Relaxed structures from a DFT study of Cu on Ta's site at the 1/2⟨111⟩ edge dislocation in Ta (Im-3m)

They can include metastable forms and reference structures, such as a clean host or a free molecule. Learned potentials proposed many of the starting structures, and made any amorphous part.

The defect in the dipole's cell (CuTa413), relaxed in PBEsol with the first 234 atoms held:
414
Lattice="32.7401 0 0 0.522 27.8847 -2.6796 0 0 8.0389" pbc="T T T"
Ta 11.855 17.828 -1.352
Ta 14.636 17.769 -1.359
Ta 6.124 22.392 -1.351
Ta 14.77 22.425 -1.352
Ta 9.01 22.459 -1.354
Ta 11.891 22.471 -1.352
Ta 3.021 26.77 -1.357
Ta 6.016 26.922 -1.368
Ta 8.977 27.024 -1.365
Ta 6.289 17.736 -1.341
Ta 9.064 17.816 -1.35
Ta 17.841 26.846 -1.341
Ta 11.919 27.045 -1.347
Ta 14.866 26.98 -1.337
Ta 6.184 5.792 -0.051
Ta 9.29 5.956 -0.074
Ta 5.526 10.532 -0.064
Ta 8.22 10.731 -0.057
Ta 0.45 1.016 0.001
Ta 18.372 1.148 -0.014
Ta 3.452 1.175 -0.011
Ta 6.456 1.334 -0.024
Ta 15.372 1.312 -0.002
Ta 9.433 1.44 -0.022
Ta 12.394 1.43 0
Ta 24.4 5.441 -0.013
Ta 27.278 5.415 -0.011
Ta 30.16 5.448 -0.01
Ta 0.31 5.53 -0.017
Ta 21.514 5.519 -0.007
Ta 3.221 5.647 -0.031
Ta 18.609 5.633 0.006
Ta 15.654 5.775 0.022
Ta 2.827 10.346 -0.049
Ta 18.999 10.337 0.022
Ta 16.301 10.52 0.037
Ta 13.612 10.721 0.035
Ta 10.917 10.816 -0.008
Ta 5.425 15.317 -0.012
Ta 8.166 15.443 -0.017
Ta 13.68 15.44 -0.005
Ta 10.923 15.487 -0.01
Ta 5.278 20.05 0.007
Ta 8.097 20.133 -0.005
Ta 13.757 20.134 -0.019
Ta 10.927 20.164 -0.012
Ta 5.075 24.625 -0.025
Ta 8.014 24.724 -0.022
Ta 13.852 24.733 -0.004
Ta 10.933 24.766 -0.014
Ta 12.561 5.95 0.053
Ta 7.46 8.271 1.176
Ta 10.058 8.4 1.231
Ta 26.304 3.124 1.326
Ta 29.222 3.143 1.336
Ta 23.382 3.18 1.318
Ta 32.152 3.226 1.341
Ta 20.44 3.291 1.316
Ta 2.375 3.358 1.334
Ta 17.459 3.445 1.331
Ta 5.379 3.523 1.317
Ta 14.437 3.62 1.349
Ta 8.407 3.675 1.308
Ta 11.422 3.705 1.332
Ta 26.337 7.727 1.329
Ta 29.168 7.74 1.324
Ta 23.509 7.775 1.338
Ta 31.992 7.807 1.313
Ta 2.052 7.918 1.29
Ta 4.8 8.064 1.252
Ta 4.556 12.866 1.307
Ta 7.261 13.045 1.297
Ta 10 13.134 1.318
Ta 7.211 17.77 1.335
Ta 9.994 17.827 1.328
Ta 12.784 17.816 1.326
Ta 7.087 22.419 1.327
Ta 9.971 22.469 1.326
Ta 12.85 22.462 1.329
Ta 4.022 26.824 1.318
Ta 15.854 26.941 1.343
Ta 7.006 26.964 1.311
Ta 9.959 27.041 1.319
Ta 12.899 27.032 1.338
Ta 20.7 7.869 1.353
Ta 17.931 8 1.388
Ta 15.235 8.176 1.435
Ta 15.479 12.982 1.357
Ta 12.756 13.113 1.352
Ta 12.629 8.385 1.503
Ta 4.202 5.692 2.644
Ta 7.202 5.856 2.614
Ta 10.363 5.958 2.646
Ta 1.011 10.242 2.645
Ta 3.728 10.404 2.624
Ta 6.424 10.602 2.617
Ta 9.121 10.777 2.63
Ta 1.449 1.067 2.677
Ta 19.371 1.094 2.661
Ta 4.454 1.229 2.664
Ta 16.371 1.258 2.674
Ta 7.45 1.376 2.654
Ta 13.385 1.398 2.68
Ta 10.42 1.453 2.664
Ta 25.359 5.426 2.667
Ta 28.238 5.42 2.67
Ta 22.477 5.488 2.669
Ta 31.122 5.47 2.668
Ta 1.277 5.566 2.659
Ta 19.581 5.592 2.681
Ta 16.645 5.724 2.694
Ta 13.601 5.907 2.734
Ta 17.199 10.456 2.713
Ta 14.51 10.66 2.716
Ta 11.815 10.803 2.696
Ta 6.336 15.366 2.664
Ta 14.595 15.405 2.675
Ta 9.084 15.467 2.664
Ta 11.843 15.481 2.672
Ta 6.216 20.083 2.682
Ta 9.04 20.15 2.671
Ta 14.699 20.112 2.657
Ta 11.871 20.161 2.666
Ta 6.058 24.664 2.655
Ta 8.988 24.746 2.66
Ta 14.828 24.707 2.678
Ta 11.906 24.763 2.67
Ta 8.321 8.349 3.827
Ta 5.696 8.124 3.917
Ta 27.276 3.122 4.009
Ta 21.424 3.248 3.995
Ta 24.357 3.154 4
Ta 30.196 3.165 4.017
Ta 0.395 3.265 4.02
Ta 3.371 3.411 4.008
Ta 18.457 3.39 4.005
Ta 6.389 3.582 3.99
Ta 15.448 3.561 4.022
Ta 9.412 3.696 3.997
Ta 12.428 3.689 4.02
Ta 27.281 7.724 4.008
Ta 0.189 7.84 3.988
Ta 21.633 7.833 4.026
Ta 24.45 7.754 4.015
Ta 30.111 7.757 4.001
Ta 2.975 7.963 3.957
Ta 10.906 8.393 4.021
Ta 5.456 12.93 3.983
Ta 16.379 12.921 4.033
Ta 8.17 13.087 3.979
Ta 10.92 13.139 4.009
Ta 13.668 13.081 4.038
Ta 5.37 17.695 4.024
Ta 8.136 17.797 4.011
Ta 10.925 17.831 4.008
Ta 13.711 17.797 4.004
Ta 5.159 22.36 4.012
Ta 8.049 22.442 4.005
Ta 13.809 22.446 4.009
Ta 10.931 22.473 4.006
Ta 5.021 26.875 3.994
Ta 16.845 26.896 4.022
Ta 7.993 26.998 3.992
Ta 10.939 27.048 4.005
Ta 13.882 27.01 4.021
Ta 18.849 7.953 4.055
Ta 16.126 8.109 4.093
Ta 13.497 8.335 4.184
Ta 17.372 1.202 5.349
Ta 5.456 1.284 5.339
Ta 8.444 1.413 5.335
Ta 26.318 5.417 5.347
Ta 29.198 5.43 5.35
Ta 23.439 5.462 5.347
Ta 32.085 5.498 5.346
Ta 2.246 5.605 5.333
Ta 5.189 5.74 5.317
Ta 8.249 5.922 5.276
Ta 1.921 10.292 5.318
Ta 4.627 10.466 5.299
Ta 7.32 10.672 5.3
Ta 10.018 10.806 5.327
Ta 7.25 15.409 5.342
Ta 10.004 15.482 5.346
Ta 12.814 20.15 5.343
Ta 9.983 20.16 5.349
Ta 4.088 24.581 5.337
Ta 7.038 24.697 5.336
Ta 9.961 24.76 5.342
Ta 32.195 0.968 5.363
Ta 2.45 1.121 5.352
Ta 11.407 1.449 5.353
Ta 14.378 1.357 5.36
Ta 20.549 5.554 5.356
Ta 17.63 5.677 5.368
Ta 14.644 5.837 5.394
Ta 11.507 5.959 5.377
Ta 18.097 10.394 5.388
Ta 15.404 10.589 5.397
Ta 12.712 10.77 5.39
Ta 4.518 15.263 5.351
Ta 15.508 15.362 5.352
Ta 12.762 15.465 5.354
Ta 7.156 20.11 5.358
Ta 15.805 24.675 5.359
Ta 12.879 24.753 5.352
Ta 9.189 8.391 6.52
Ta 3.892 8.011 6.624
Ta 6.586 8.191 6.572
Ta 25.331 3.135 6.682
Ta 28.249 3.129 6.692
Ta 22.405 3.211 6.675
Ta 31.172 3.193 6.699
Ta 1.382 3.31 6.697
Ta 19.451 3.338 6.679
Ta 4.373 3.466 6.682
Ta 16.456 3.501 6.696
Ta 7.401 3.637 6.664
Ta 10.419 3.708 6.684
Ta 13.432 3.663 6.708
Ta 25.393 7.737 6.691
Ta 28.225 7.728 6.686
Ta 22.569 7.802 6.701
Ta 31.052 7.78 6.677
Ta 1.123 7.877 6.66
Ta 19.771 7.909 6.722
Ta 3.656 12.804 6.67
Ta 6.357 12.991 6.659
Ta 14.575 13.037 6.719
Ta 9.083 13.117 6.666
Ta 11.839 13.132 6.7
Ta 17.023 8.051 6.76
Ta 14.357 8.252 6.83
Ta 11.758 8.401 6.805
Ta 25.499 17.12 -1.379
Ta 22.816 17.318 -1.393
Ta 20.113 17.496 -1.384
Ta 17.393 17.651 -1.372
Ta 26.704 21.835 -1.391
Ta 23.573 22.037 -1.382
Ta 20.576 22.207 -1.362
Ta 17.662 22.333 -1.355
Ta 26.802 26.416 -1.354
Ta 23.849 26.505 -1.366
Ta 20.848 26.677 -1.354
Ta 28.196 17.094 -1.344
Ta 30.863 17.257 -1.32
Ta 0.822 17.433 -1.312
Ta 3.539 17.6 -1.327
Ta 30.001 21.981 -1.314
Ta 33.038 22.151 -1.329
Ta 3.228 22.282 -1.343
Ta 29.757 26.469 -1.336
Ta 32.753 26.608 -1.346
Ta 24.718 19.574 -0.207
Ta 22.09 19.776 -0.092
Ta 27.267 0.831 -0.009
Ta 24.331 0.866 -0.023
Ta 30.213 0.89 0.003
Ta 21.372 0.982 -0.027
Ta 24.496 10.092 -0.006
Ta 27.283 10.057 -0.012
Ta 30.071 10.098 -0.017
Ta 21.731 10.192 0.005
Ta 32.836 10.2 -0.029
Ta 24.539 14.8 -0.025
Ta 27.284 14.757 -0.01
Ta 30.034 14.818 0.013
Ta 21.828 14.969 -0.03
Ta 32.74 14.977 0.008
Ta 19.13 15.149 -0.021
Ta 2.704 15.151 -0.002
Ta 16.418 15.313 -0.01
Ta 27.276 19.448 0
Ta 2.482 19.924 0.025
Ta 19.358 19.936 -0.047
Ta 16.574 20.053 -0.029
Ta 25.803 24.154 -0.022
Ta 28.805 24.177 -0.001
Ta 22.782 24.309 -0.014
Ta 31.834 24.315 -0.005
Ta 2.108 24.483 -0.017
Ta 19.764 24.493 -0.004
Ta 16.789 24.639 0.003
Ta 29.843 19.573 0.111
Ta 32.487 19.775 0.057
Ta 26.365 12.411 1.326
Ta 29.125 12.428 1.331
Ta 23.612 12.482 1.325
Ta 31.868 12.539 1.329
Ta 20.885 12.631 1.335
Ta 1.85 12.691 1.318
Ta 18.18 12.798 1.346
Ta 26.384 17.078 1.314
Ta 23.706 17.235 1.292
Ta 21.012 17.432 1.291
Ta 4.449 17.649 1.349
Ta 18.305 17.602 1.304
Ta 15.559 17.735 1.317
Ta 27.901 21.901 1.336
Ta 24.642 21.956 1.3
Ta 1.28 22.197 1.341
Ta 21.575 22.154 1.318
Ta 4.195 22.322 1.333
Ta 18.63 22.295 1.323
Ta 15.733 22.399 1.327
Ta 27.786 26.419 1.336
Ta 24.833 26.465 1.316
Ta 30.76 26.517 1.341
Ta 21.85 26.621 1.319
Ta 1.02 26.665 1.329
Ta 18.845 26.79 1.335
Ta 29.061 17.145 1.36
Ta 31.759 17.314 1.373
Ta 1.721 17.494 1.365
Ta 31.04 22.047 1.354
Ta 25.545 19.462 2.535
Ta 22.363 0.938 2.65
Ta 22.724 14.901 2.645
Ta 22.973 19.703 2.59
Ta 20.275 19.886 2.621
Ta 17.509 20.017 2.647
Ta 25.311 0.845 2.659
Ta 28.245 0.841 2.678
Ta 31.201 0.927 2.683
Ta 25.425 10.071 2.671
Ta 28.215 10.064 2.667
Ta 30.997 10.126 2.66
Ta 22.65 10.153 2.681
Ta 19.906 10.285 2.695
Ta 25.455 14.78 2.655
Ta 28.209 14.754 2.672
Ta 30.936 14.868 2.693
Ta 0.899 15.038 2.686
Ta 20.029 15.09 2.657
Ta 3.608 15.209 2.674
Ta 17.325 15.26 2.667
Ta 0.648 19.834 2.724
Ta 3.41 19.969 2.698
Ta 26.795 24.132 2.676
Ta 23.786 24.246 2.656
Ta 29.819 24.216 2.676
Ta 20.765 24.434 2.672
Ta 32.847 24.376 2.67
Ta 3.102 24.534 2.659
Ta 17.775 24.596 2.683
Ta 28.086 19.504 2.816
Ta 30.69 19.654 2.789
Ta 24.526 12.449 4.005
Ta 27.284 12.406 4.009
Ta 30.04 12.461 4.011
Ta 21.79 12.576 4.012
Ta 32.778 12.586 4.007
Ta 2.752 12.749 3.994
Ta 19.079 12.74 4.023
Ta 27.266 17.082 4.009
Ta 24.573 17.16 3.981
Ta 29.948 17.215 4.047
Ta 21.912 17.375 3.979
Ta 2.626 17.55 4.04
Ta 19.207 17.547 3.979
Ta 16.475 17.695 3.993
Ta 25.764 21.841 3.983
Ta 29.025 21.96 4.031
Ta 22.568 22.098 3.988
Ta 32.06 22.106 4.032
Ta 2.256 22.24 4.02
Ta 19.599 22.252 3.996
Ta 16.695 22.368 4.005
Ta 25.822 26.428 4.001
Ta 28.769 26.435 4.023
Ta 22.856 26.556 3.996
Ta 31.755 26.56 4.018
Ta 2.023 26.719 4.005
Ta 19.848 26.732 4.012
Ta 32.657 17.382 4.051
Ta 23.886 19.651 5.217
Ta 26.29 0.832 5.346
Ta 23.349 0.897 5.332
Ta 20.375 1.036 5.337
Ta 26.353 10.062 5.349
Ta 29.143 10.079 5.345
Ta 31.917 10.162 5.335
Ta 26.37 14.756 5.341
Ta 23.638 14.861 5.329
Ta 20.93 15.033 5.334
Ta 18.229 15.206 5.342
Cu 26.385 19.295 5.292
Ta 21.191 19.839 5.29
Ta 18.442 19.977 5.319
Ta 15.64 20.085 5.334
Ta 24.812 24.165 5.32
Ta 1.11 24.431 5.347
Ta 21.772 24.371 5.346
Ta 29.228 0.861 5.362
Ta 23.572 10.12 5.356
Ta 20.816 10.238 5.369
Ta 29.115 14.794 5.36
Ta 31.836 14.925 5.37
Ta 1.8 15.097 5.361
Ta 31.561 19.725 5.43
Ta 1.547 19.88 5.394
Ta 4.337 20.01 5.371
Ta 27.796 24.127 5.37
Ta 30.824 24.259 5.362
Ta 18.764 24.547 5.36
Ta 28.886 19.562 5.486
Ta 25.447 12.425 6.683
Ta 28.206 12.413 6.688
Ta 22.701 12.53 6.686
Ta 30.957 12.495 6.689
Ta 0.947 12.636 6.681
Ta 19.982 12.685 6.698
Ta 17.281 12.859 6.708

The defect in the dipole's cell (CuTa413), relaxed in PBEsol with the first 233 atoms held:
414
Lattice="32.7401 0 0 0.522 27.8847 -2.6796 0 0 8.0389" pbc="T T T"
Ta 11.855 17.828 -1.352
Ta 6.124 22.392 -1.351
Ta 9.01 22.459 -1.354
Ta 11.891 22.471 -1.352
Ta 3.021 26.77 -1.357
Ta 6.016 26.922 -1.368
Ta 8.977 27.024 -1.365
Ta 6.289 17.736 -1.341
Ta 9.064 17.816 -1.35
Ta 11.919 27.045 -1.347
Ta 14.866 26.98 -1.337
Ta 6.184 5.792 -0.051
Ta 9.29 5.956 -0.074
Ta 5.526 10.532 -0.064
Ta 8.22 10.731 -0.057
Ta 0.45 1.016 0.001
Ta 18.372 1.148 -0.014
Ta 3.452 1.175 -0.011
Ta 6.456 1.334 -0.024
Ta 15.372 1.312 -0.002
Ta 9.433 1.44 -0.022
Ta 12.394 1.43 0
Ta 24.4 5.441 -0.013
Ta 27.278 5.415 -0.011
Ta 30.16 5.448 -0.01
Ta 0.31 5.53 -0.017
Ta 21.514 5.519 -0.007
Ta 3.221 5.647 -0.031
Ta 18.609 5.633 0.006
Ta 15.654 5.775 0.022
Ta 32.836 10.195 -0.029
Ta 2.827 10.346 -0.049
Ta 16.301 10.52 0.037
Ta 13.612 10.721 0.035
Ta 10.917 10.816 -0.008
Ta 5.425 15.317 -0.012
Ta 8.166 15.443 -0.017
Ta 13.68 15.44 -0.005
Ta 10.923 15.487 -0.01
Ta 5.278 20.05 0.007
Ta 8.097 20.133 -0.005
Ta 13.757 20.134 -0.019
Ta 10.927 20.164 -0.012
Ta 5.075 24.625 -0.025
Ta 8.014 24.724 -0.022
Ta 13.852 24.733 -0.004
Ta 10.933 24.766 -0.014
Ta 12.561 5.95 0.053
Ta 7.46 8.271 1.176
Ta 10.058 8.4 1.231
Ta 26.304 3.124 1.326
Ta 29.222 3.143 1.336
Ta 23.382 3.18 1.318
Ta 32.152 3.226 1.341
Ta 20.44 3.291 1.316
Ta 2.375 3.358 1.334
Ta 17.459 3.445 1.331
Ta 5.379 3.523 1.317
Ta 14.437 3.62 1.349
Ta 8.407 3.675 1.308
Ta 11.422 3.705 1.332
Ta 26.337 7.727 1.329
Ta 29.168 7.74 1.324
Ta 23.509 7.775 1.338
Ta 31.992 7.807 1.313
Ta 2.052 7.918 1.29
Ta 4.8 8.064 1.252
Ta 4.556 12.866 1.307
Ta 7.261 13.045 1.297
Ta 10 13.134 1.318
Ta 7.211 17.77 1.335
Ta 9.994 17.827 1.328
Ta 12.784 17.816 1.326
Ta 4.193 22.325 1.336
Ta 7.087 22.419 1.327
Ta 9.971 22.469 1.326
Ta 12.85 22.462 1.329
Ta 4.022 26.824 1.318
Ta 15.854 26.941 1.343
Ta 7.006 26.964 1.311
Ta 9.959 27.041 1.319
Ta 12.899 27.032 1.338
Ta 20.7 7.869 1.353
Ta 17.931 8 1.388
Ta 15.235 8.176 1.435
Ta 15.479 12.982 1.357
Ta 12.756 13.113 1.352
Ta 4.455 17.65 1.35
Ta 12.629 8.385 1.503
Ta 4.202 5.692 2.644
Ta 7.202 5.856 2.614
Ta 10.363 5.958 2.646
Ta 1.011 10.242 2.645
Ta 3.728 10.404 2.624
Ta 6.424 10.602 2.617
Ta 9.121 10.777 2.63
Ta 1.449 1.067 2.677
Ta 4.454 1.229 2.664
Ta 16.371 1.258 2.674
Ta 7.45 1.376 2.654
Ta 13.385 1.398 2.68
Ta 10.42 1.453 2.664
Ta 25.359 5.426 2.667
Ta 28.238 5.42 2.67
Ta 22.477 5.488 2.669
Ta 31.122 5.47 2.668
Ta 1.277 5.566 2.659
Ta 19.581 5.592 2.681
Ta 16.645 5.724 2.694
Ta 13.601 5.907 2.734
Ta 17.199 10.456 2.713
Ta 14.51 10.66 2.716
Ta 11.815 10.803 2.696
Ta 3.613 15.205 2.676
Ta 6.336 15.366 2.664
Ta 14.595 15.405 2.675
Ta 9.084 15.467 2.664
Ta 11.843 15.481 2.672
Ta 6.216 20.083 2.682
Ta 9.04 20.15 2.671
Ta 11.871 20.161 2.666
Ta 3.096 24.533 2.661
Ta 6.058 24.664 2.655
Ta 8.988 24.746 2.66
Ta 14.828 24.707 2.678
Ta 11.906 24.763 2.67
Ta 8.321 8.349 3.827
Ta 5.696 8.124 3.917
Ta 27.276 3.122 4.009
Ta 21.424 3.248 3.995
Ta 24.357 3.154 4
Ta 30.196 3.165 4.017
Ta 0.395 3.265 4.02
Ta 3.371 3.411 4.008
Ta 18.457 3.39 4.005
Ta 6.389 3.582 3.99
Ta 15.448 3.561 4.022
Ta 9.412 3.696 3.997
Ta 12.428 3.689 4.02
Ta 27.281 7.724 4.008
Ta 0.189 7.84 3.988
Ta 21.633 7.833 4.026
Ta 24.45 7.754 4.015
Ta 30.111 7.757 4.001
Ta 2.975 7.963 3.957
Ta 10.906 8.393 4.021
Ta 2.755 12.745 3.994
Ta 5.456 12.93 3.983
Ta 8.17 13.087 3.979
Ta 10.92 13.139 4.009
Ta 13.668 13.081 4.038
Ta 5.37 17.695 4.024
Ta 8.136 17.797 4.011
Ta 10.925 17.831 4.008
Ta 13.711 17.797 4.004
Ta 5.159 22.36 4.012
Ta 8.049 22.442 4.005
Ta 13.809 22.446 4.009
Ta 10.931 22.473 4.006
Ta 2.019 26.716 4.007
Ta 5.021 26.875 3.994
Ta 16.845 26.896 4.022
Ta 7.993 26.998 3.992
Ta 10.939 27.048 4.005
Ta 13.882 27.01 4.021
Ta 18.849 7.953 4.055
Ta 16.126 8.109 4.093
Ta 13.497 8.335 4.184
Ta 17.372 1.202 5.349
Ta 5.456 1.284 5.339
Ta 8.444 1.413 5.335
Ta 26.318 5.417 5.347
Ta 29.198 5.43 5.35
Ta 23.439 5.462 5.347
Ta 32.085 5.498 5.346
Ta 2.246 5.605 5.333
Ta 5.189 5.74 5.317
Ta 8.249 5.922 5.276
Ta 1.921 10.292 5.318
Ta 4.627 10.466 5.299
Ta 7.32 10.672 5.3
Ta 10.018 10.806 5.327
Ta 7.25 15.409 5.342
Ta 10.004 15.482 5.346
Ta 12.814 20.15 5.343
Ta 9.983 20.16 5.349
Ta 4.088 24.581 5.337
Ta 7.038 24.697 5.336
Ta 9.961 24.76 5.342
Ta 32.195 0.968 5.363
Ta 2.45 1.121 5.352
Ta 11.407 1.449 5.353
Ta 14.378 1.357 5.36
Ta 20.549 5.554 5.356
Ta 17.63 5.677 5.368
Ta 14.644 5.837 5.394
Ta 11.507 5.959 5.377
Ta 18.097 10.394 5.388
Ta 15.404 10.589 5.397
Ta 12.712 10.77 5.39
Ta 4.518 15.263 5.351
Ta 12.762 15.465 5.354
Ta 4.345 20.013 5.374
Ta 7.156 20.11 5.358
Ta 12.879 24.753 5.352
Ta 9.189 8.391 6.52
Ta 3.892 8.011 6.624
Ta 6.586 8.191 6.572
Ta 25.331 3.135 6.682
Ta 28.249 3.129 6.692
Ta 22.405 3.211 6.675
Ta 31.172 3.193 6.699
Ta 1.382 3.31 6.697
Ta 19.451 3.338 6.679
Ta 4.373 3.466 6.682
Ta 16.456 3.501 6.696
Ta 7.401 3.637 6.664
Ta 10.419 3.708 6.684
Ta 13.432 3.663 6.708
Ta 25.393 7.737 6.691
Ta 28.225 7.728 6.686
Ta 22.569 7.802 6.701
Ta 31.052 7.78 6.677
Ta 1.123 7.877 6.66
Ta 19.771 7.909 6.722
Ta 3.656 12.804 6.67
Ta 6.357 12.991 6.659
Ta 14.575 13.037 6.719
Ta 9.083 13.117 6.666
Ta 11.839 13.132 6.7
Ta 17.023 8.051 6.76
Ta 14.357 8.252 6.83
Ta 11.758 8.401 6.805
Ta 25.49 17.119 -1.382
Ta 22.812 17.305 -1.394
Ta 20.114 17.493 -1.385
Ta 17.394 17.651 -1.371
Ta 14.637 17.769 -1.358
Ta 26.725 21.897 -1.385
Ta 23.6 22.024 -1.368
Ta 20.588 22.202 -1.36
Ta 17.663 22.334 -1.354
Ta 14.771 22.426 -1.35
Ta 23.84 26.509 -1.364
Ta 20.85 26.676 -1.356
Ta 28.168 17.102 -1.332
Ta 30.867 17.242 -1.308
Ta 0.824 17.432 -1.309
Ta 3.539 17.599 -1.325
Ta 30 21.979 -1.305
Ta 33.034 22.151 -1.332
Ta 3.227 22.283 -1.341
Ta 26.798 26.42 -1.349
Ta 29.764 26.478 -1.338
Ta 32.757 26.612 -1.346
Ta 17.847 26.844 -1.34
Ta 24.69 19.526 -0.159
Ta 22.087 19.769 -0.075
Ta 27.266 0.834 -0.006
Ta 24.329 0.868 -0.023
Ta 30.213 0.891 0.003
Ta 21.372 0.984 -0.028
Ta 24.498 10.091 -0.007
Ta 27.284 10.059 -0.012
Ta 30.071 10.097 -0.016
Ta 21.732 10.193 0.005
Ta 19 10.337 0.022
Ta 27.292 14.748 -0.016
Ta 24.545 14.815 -0.032
Ta 30.03 14.818 0.015
Ta 21.823 14.96 -0.035
Ta 32.741 14.975 0.011
Ta 2.706 15.15 0
Ta 19.131 15.149 -0.019
Ta 16.419 15.313 -0.01
Ta 27.253 19.493 0.026
Ta 2.485 19.925 0.031
Ta 19.359 19.933 -0.049
Ta 16.576 20.053 -0.028
Ta 25.786 24.151 -0.006
Ta 28.815 24.187 -0.003
Ta 22.773 24.309 -0.018
Ta 31.842 24.32 -0.004
Ta 2.106 24.483 -0.016
Ta 19.768 24.49 -0.003
Ta 16.791 24.639 0.004
Ta 29.836 19.57 0.148
Ta 32.491 19.777 0.061
Ta 26.363 12.41 1.326
Ta 29.123 12.432 1.332
Ta 23.611 12.485 1.324
Ta 31.868 12.535 1.331
Ta 20.884 12.627 1.336
Ta 1.85 12.691 1.319
Ta 18.18 12.799 1.347
Ta 26.363 17.098 1.31
Ta 23.679 17.223 1.286
Ta 21.015 17.437 1.3
Ta 18.299 17.599 1.304
Ta 15.556 17.735 1.318
Ta 24.668 21.899 1.293
Ta 27.999 21.938 1.324
Ta 21.573 22.148 1.311
Ta 1.277 22.196 1.346
Ta 18.628 22.295 1.321
Ta 15.731 22.4 1.327
Ta 27.783 26.419 1.341
Ta 24.834 26.46 1.321
Ta 30.76 26.518 1.341
Ta 21.855 26.612 1.323
Ta 1.022 26.665 1.33
Ta 18.848 26.788 1.337
Ta 29.044 17.156 1.364
Ta 31.758 17.315 1.376
Ta 1.723 17.494 1.368
Ta 31.056 22.052 1.363
Cu 25.487 19.36 2.527
Ta 25.454 14.776 2.649
Ta 22.735 14.916 2.648
Ta 22.979 19.71 2.56
Ta 20.272 19.888 2.621
Ta 17.509 20.017 2.647
Ta 23.808 24.213 2.643
Ta 25.31 0.845 2.662
Ta 28.246 0.842 2.68
Ta 22.362 0.937 2.653
Ta 31.201 0.926 2.684
Ta 19.376 1.091 2.661
Ta 25.423 10.073 2.67
Ta 28.213 10.065 2.668
Ta 30.996 10.126 2.66
Ta 22.65 10.153 2.68
Ta 19.906 10.286 2.695
Ta 28.201 14.767 2.67
Ta 30.935 14.866 2.694
Ta 0.9 15.036 2.685
Ta 20.031 15.091 2.657
Ta 17.325 15.261 2.667
Ta 0.629 19.83 2.728
Ta 3.403 19.97 2.702
Ta 14.7 20.112 2.659
Ta 26.803 24.133 2.687
Ta 29.818 24.218 2.687
Ta 20.769 24.428 2.672
Ta 32.844 24.376 2.674
Ta 17.776 24.594 2.683
Ta 27.993 19.525 2.765
Ta 30.663 19.657 2.784
Ta 25.691 21.858 3.932
Ta 27.286 12.405 4.006
Ta 24.529 12.453 4.001
Ta 30.042 12.456 4.011
Ta 21.792 12.579 4.008
Ta 32.781 12.582 4.007
Ta 19.082 12.741 4.023
Ta 16.381 12.922 4.032
Ta 27.304 17.067 3.998
Ta 24.603 17.182 3.962
Ta 29.972 17.194 4.038
Ta 21.919 17.381 3.965
Ta 2.633 17.548 4.04
Ta 19.21 17.55 3.98
Ta 16.477 17.696 3.993
Ta 28.95 21.927 4.046
Ta 22.576 22.09 3.975
Ta 32.044 22.103 4.039
Ta 2.255 22.24 4.023
Ta 19.6 22.252 4
Ta 16.697 22.368 4.006
Ta 25.818 26.435 4.002
Ta 28.768 26.442 4.025
Ta 22.856 26.55 3.997
Ta 31.751 26.558 4.019
Ta 19.849 26.731 4.01
Ta 32.665 17.369 4.052
Ta 26.422 19.44 5.235
Ta 23.849 19.657 5.177
Ta 26.288 0.833 5.346
Ta 23.346 0.895 5.335
Ta 20.376 1.032 5.336
Ta 26.352 10.061 5.348
Ta 29.143 10.076 5.346
Ta 31.917 10.159 5.336
Ta 26.364 14.761 5.341
Ta 23.633 14.851 5.328
Ta 20.929 15.03 5.331
Ta 18.229 15.206 5.343
Ta 21.187 19.833 5.278
Ta 18.435 19.98 5.321
Ta 15.638 20.085 5.335
Ta 24.803 24.186 5.334
Ta 1.108 24.427 5.349
Ta 21.777 24.367 5.349
Ta 29.229 0.864 5.361
Ta 23.571 10.12 5.356
Ta 20.816 10.237 5.369
Ta 29.123 14.782 5.369
Ta 31.84 14.915 5.373
Ta 1.804 15.091 5.362
Ta 15.508 15.362 5.352
Ta 31.595 19.71 5.437
Ta 1.563 19.878 5.397
Ta 27.795 24.16 5.356
Ta 30.82 24.258 5.364
Ta 18.77 24.545 5.359
Ta 15.808 24.676 5.361
Ta 28.984 19.515 5.483
Ta 25.446 12.428 6.682
Ta 28.206 12.409 6.689
Ta 22.7 12.526 6.684
Ta 30.955 12.493 6.691
Ta 0.946 12.633 6.683
Ta 19.982 12.686 6.699
Ta 17.28 12.858 6.708
